Relaxed structures from a DFT study of a free-standing (-111) film of 5 cation layers cut from monoclinic (P21/c) HfO2; with 1 H2O taken up on each face per 44 Å² cell

They can include metastable forms, forms that only their symmetry keeps from distorting, and reference structures, such as a clean host or a free molecule. Many lattices were held, and may come from another functional. Learned potentials proposed many of the starting structures, and made any amorphous part.

A film (4 H, 20 Hf and 42 O atoms), relaxed in r2SCAN+rVV10:
66
Lattice="6.6928 0 0 3.2212 6.5086 0 0 0 31.6" pbc="T T F"
H 1.271 1.163 7.019
O 1.95 1.564 7.568
H 1.739 3.29 7.802
O 8.452 4.201 8.201
O 5.501 3.526 8.713
O 0.108 0.08 8.894
Hf 3.579 4.486 9.254
O 7.175 6.481 9.306
Hf 2.036 0.919 9.497
Hf 5.325 1.552 9.47
O 3.41 2.46 9.539
Hf 7.011 4.48 9.79
O 7.291 2.312 10.193
O 5.118 5.427 10.38
O 8.942 4.701 10.728
O 5.161 1.718 11.432
O 2.341 1.114 11.795
O 6.82 4.222 11.952
Hf 7.089 2.019 12.3
O 0.195 0.003 12.551
Hf 5.336 5.626 12.558
O 4.027 4.034 12.726
Hf 8.792 4.951 12.745
Hf 3.835 2.032 12.996
O 7.304 6.346 13.329
O 1.87 2.958 13.519
O 5.765 2.229 13.866
O 5.152 5.912 14.574
O 9.051 5.185 14.943
O 3.61 1.793 15.12
Hf 7.072 6.103 15.457
Hf 2.12 3.194 15.73
O 6.892 4.09 15.673
O 0.816 1.623 15.927
Hf 5.588 2.519 15.871
Hf 3.857 6.118 16.143
O 4.098 3.919 16.48
O 5.35 0.527 16.657
O 5.777 6.31 17.025
O 1.943 3.482 17.734
O 5.838 2.754 18.081
O 3.625 5.875 18.27
Hf 3.873 3.68 18.604
Hf 5.609 0.761 18.855
O 3.682 1.678 18.874
Hf 2.372 0.086 19.042
O 7.513 5.709 19.047
Hf 7.312 3.694 19.3
O 0.888 1.49 19.648
O 5.367 4.599 19.804
O 2.547 3.996 20.167
O 5.459 1.008 20.872
O 2.589 0.285 21.219
O 7.11 3.399 21.406
Hf 0.697 1.232 21.81
O 4.298 3.251 22.058
Hf 2.383 4.16 22.129
Hf 5.672 4.792 22.102
Hf 4.128 1.226 22.345
O 3.754 5.739 22.297
O 7.599 5.631 22.705
O 2.207 2.187 22.886
O 5.947 1.511 23.399
H 5.967 2.422 23.797
O 5.757 4.145 24.031
H 6.435 4.546 24.581

A film (4 H, 20 Hf and 42 O atoms), relaxed in r2SCAN+rVV10:
66
Lattice="6.6928 0 0 3.2212 6.5086 0 0 0 31.1" pbc="T T F"
H 5.838 5.562 7
H 8.287 3.599 7.141
O 5.049 5.943 7.401
O 8.373 4.399 7.67
O 5.514 3.468 8.286
O 3.275 2.329 8.547
O 6.663 0.129 8.64
Hf 3.653 4.538 8.626
Hf 5.253 1.54 9.032
Hf 1.998 0.782 9.102
O 7.172 6.446 9.162
Hf 7.018 4.42 9.391
O 7.313 2.297 9.721
O 5.06 5.302 10.007
O 2.336 4.505 10.225
O 5.098 1.906 10.955
O 2.339 1.1 11.276
O 6.847 4.215 11.519
Hf 7.077 2.021 11.826
O 0.17 0.002 11.99
Hf 5.334 5.61 12.102
Hf 8.816 4.937 12.23
O 4.035 4.051 12.416
Hf 3.814 2.024 12.549
O 7.304 6.354 12.834
O 1.865 2.925 13.037
O 5.764 2.16 13.404
O 5.136 6.019 14.093
O 9.039 5.209 14.454
O 3.601 1.81 14.67
Hf 7.07 6.126 14.975
O 6.868 4.107 15.132
Hf 2.108 3.221 15.248
Hf 5.578 2.54 15.399
O 7.503 1.657 15.506
Hf 3.844 6.143 15.666
O 4.088 3.953 15.994
O 5.34 0.542 16.182
O 5.774 6.29 16.552
O 1.923 3.556 17.244
O 5.824 2.794 17.597
O 3.614 5.912 17.798
Hf 3.86 3.722 18.121
Hf 5.596 0.799 18.374
O 3.662 1.714 18.364
Hf 2.359 0.122 18.56
O 7.503 5.752 18.596
Hf 7.298 3.733 18.82
O 0.876 1.532 19.164
O 5.353 4.632 19.325
O 2.536 4.017 19.687
O 5.442 1.069 20.389
O 2.576 0.33 20.736
O 7.097 3.442 20.928
Hf 0.684 1.276 21.327
O 4.284 3.297 21.589
Hf 2.369 4.201 21.648
Hf 5.659 4.836 21.622
O 3.738 5.784 21.805
Hf 4.115 1.27 21.866
O 7.588 5.676 22.221
O 2.193 2.228 22.407
O 5.935 1.552 22.921
H 5.956 2.463 23.319
O 5.746 4.197 23.552
H 6.424 4.599 24.1

A film (4 H, 20 Hf and 42 O atoms), relaxed in r2SCAN+rVV10:
66
Lattice="6.6928 0 0 3.2212 6.5086 0 0 0 30.6" pbc="T T F"
H 5.844 5.523 6.985
H 8.292 3.559 7.129
O 5.055 5.905 7.387
O 8.378 4.36 7.657
O 5.519 3.43 8.272
O 3.281 2.287 8.529
O 6.667 0.088 8.626
Hf 3.659 4.498 8.612
Hf 5.259 1.501 9.018
Hf 2.004 0.743 9.087
O 7.178 6.407 9.154
Hf 7.023 4.38 9.378
O 7.318 2.257 9.704
O 5.066 5.263 9.993
O 2.344 4.459 10.211
O 5.103 1.877 10.939
O 2.343 1.065 11.26
O 6.852 4.174 11.505
Hf 7.084 1.981 11.809
O 3.394 6.469 11.956
Hf 5.338 5.573 12.088
Hf 8.82 4.901 12.214
O 4.044 4.014 12.418
Hf 3.82 1.984 12.532
O 7.307 6.318 12.809
O 1.872 2.887 13.021
O 5.774 2.098 13.393
O 5.134 6.027 14.069
O 9.041 5.191 14.431
O 3.606 1.776 14.656
Hf 7.077 6.098 14.954
O 6.87 4.071 15.064
Hf 2.113 3.197 15.221
Hf 5.583 2.512 15.379
O 0.826 1.638 15.536
Hf 3.84 6.119 15.646
O 4.09 3.933 15.944
O 5.348 0.518 16.169
O 5.783 6.19 16.53
O 1.922 3.611 17.206
O 5.824 2.822 17.579
O 3.609 5.9 17.791
Hf 3.876 3.724 18.067
O 3.651 1.694 18.181
Hf 5.568 0.808 18.386
Hf 2.356 0.136 18.512
O 7.522 5.748 18.644
Hf 7.304 3.728 18.79
O 0.843 1.535 19.094
O 5.352 4.644 19.34
O 2.592 3.831 19.66
O 5.351 1.251 20.389
O 2.628 0.447 20.607
O 7.07 3.453 20.896
Hf 0.672 1.33 21.222
O 3.737 5.812 21.446
Hf 5.691 4.967 21.513
Hf 2.435 4.208 21.582
Hf 4.036 1.212 21.987
O 7.72 5.622 21.974
O 4.414 3.423 22.072
O 2.175 2.28 22.328
O 6.009 1.349 22.943
O 5.86 6.313 23.213
H 6.095 2.15 23.471
H 1.85 0.187 23.615
